Relaxed structures: Fm-3m Ar(110) on F-43m SiC(110)

2 cells of Ar(110) on 3 of SiC(110), with [001] along [1-1-2]; the film is strained by +2.9% and +2.9% in the plane and −1.8% along its normal. The learned potential PET-MAD placed the film on the substrate, for up to three pairs of terminations. DFT then relaxed up to 6 Å on each side of the interface, with the rest of the substrate held and the rest of the film rigid, and the same atoms of each slab alone.

The interface (Ar20C36Si36), relaxed in r2SCAN+rVV10:
92
Lattice="3.0762 4.3503 0 -6.1523 4.3503 0 0 0 50.4" pbc="T T F"
C -0.002 1.129 7.136
C -3.079 5.479 7.136
C -0.002 5.479 7.136
Si -1.542 1.952 7.374
Si -4.618 6.303 7.374
Si -1.542 6.303 7.374
Si -0.001 0.003 8.605
C -4.616 3.291 8.643
C -1.54 3.291 8.643
C 1.536 3.291 8.643
Si -3.077 4.353 8.605
Si -0.001 4.353 8.605
C -0.002 1.084 10.187
Si -1.539 2.173 10.214
Si 1.537 2.173 10.214
C -3.078 5.435 10.187
C -0.002 5.435 10.187
Si -1.539 6.523 10.214
Si -0.001 0.002 11.728
C -4.616 3.267 11.732
C -1.54 3.267 11.732
C 1.536 3.267 11.732
Si -3.077 4.353 11.728
Si -0.001 4.353 11.728
C 0 1.088 13.267
Si -1.538 2.175 13.267
Si 1.538 2.175 13.267
C -3.076 5.438 13.267
C 0 5.438 13.267
Si -1.538 6.525 13.267
Si 0 0 14.805
C -4.614 3.263 14.805
C -1.538 3.263 14.805
C 1.538 3.263 14.805
Si -3.076 4.35 14.805
Si 0 4.35 14.805
C 0 1.088 16.343
Si -1.538 2.175 16.343
Si 1.538 2.175 16.343
C -3.076 5.438 16.343
C 0 5.438 16.343
Si -1.538 6.525 16.343
Si 0 0 17.881
C -4.614 3.263 17.881
C -1.538 3.263 17.881
C 1.538 3.263 17.881
Si -3.076 4.35 17.881
Si 0 4.35 17.881
C 0 1.092 19.421
Si -1.539 2.179 19.423
Si 1.538 2.179 19.424
C -3.077 5.441 19.423
C 0 5.441 19.422
Si -1.538 6.529 19.423
Si 0 4.343 20.948
Si -3.075 8.694 20.948
C -1.54 3.254 20.962
C 1.539 3.255 20.963
Si -3.077 4.344 20.95
C -1.538 7.603 20.963
C 0.001 1.118 22.514
C -3.075 5.467 22.52
C 0 5.468 22.514
Si -1.537 2.182 22.554
Si 1.539 2.181 22.556
Si -1.538 6.532 22.557
Si -3.074 4.143 23.804
Si 0.001 4.146 23.799
Si -3.074 8.499 23.802
C -4.612 3.297 24.034
C -1.536 3.293 24.032
C 1.54 3.3 24.029
Ar -3.043 5.546 26.653
Ar 0 3.411 27.291
Ar -6.055 4.428 28.045
Ar -3.155 2.401 28.166
Ar 1.615 2.299 30.361
Ar -1.539 4.483 30.42
Ar -1.496 1.241 32.093
Ar -4.572 3.416 32.093
Ar 1.58 2.328 33.89
Ar -1.496 4.503 33.89
Ar -1.496 1.241 35.688
Ar -4.572 3.416 35.688
Ar 1.58 2.328 37.486
Ar -1.496 4.503 37.486
Ar -1.504 1.227 39.429
Ar -4.581 3.402 39.429
Ar 1.571 2.3 41.348
Ar -1.506 4.475 41.348
Ar -1.514 1.223 43.153
Ar -4.59 3.398 43.153

The strained slab of Fm-3m Ar(110) alone (Ar20), relaxed in r2SCAN+rVV10:
20
Lattice="3.0762 4.3503 0 -6.1523 4.3503 0 0 0 30.24" pbc="T T F"
Ar 1.599 2.269 6.792
Ar -1.482 4.439 6.79
Ar -1.461 1.179 8.622
Ar -4.54 3.348 8.621
Ar 1.614 2.296 10.513
Ar -1.468 4.471 10.512
Ar -1.466 1.235 12.389
Ar -4.543 3.41 12.389
Ar 1.61 2.322 14.187
Ar -1.466 4.497 14.187
Ar -1.466 1.235 15.984
Ar -4.543 3.41 15.984
Ar 1.61 2.322 17.782
Ar -1.466 4.497 17.782
Ar -1.475 1.221 19.725
Ar -4.551 3.396 19.725
Ar 1.6 2.294 21.644
Ar -1.476 4.469 21.644
Ar -1.484 1.216 23.45
Ar -4.561 3.392 23.45
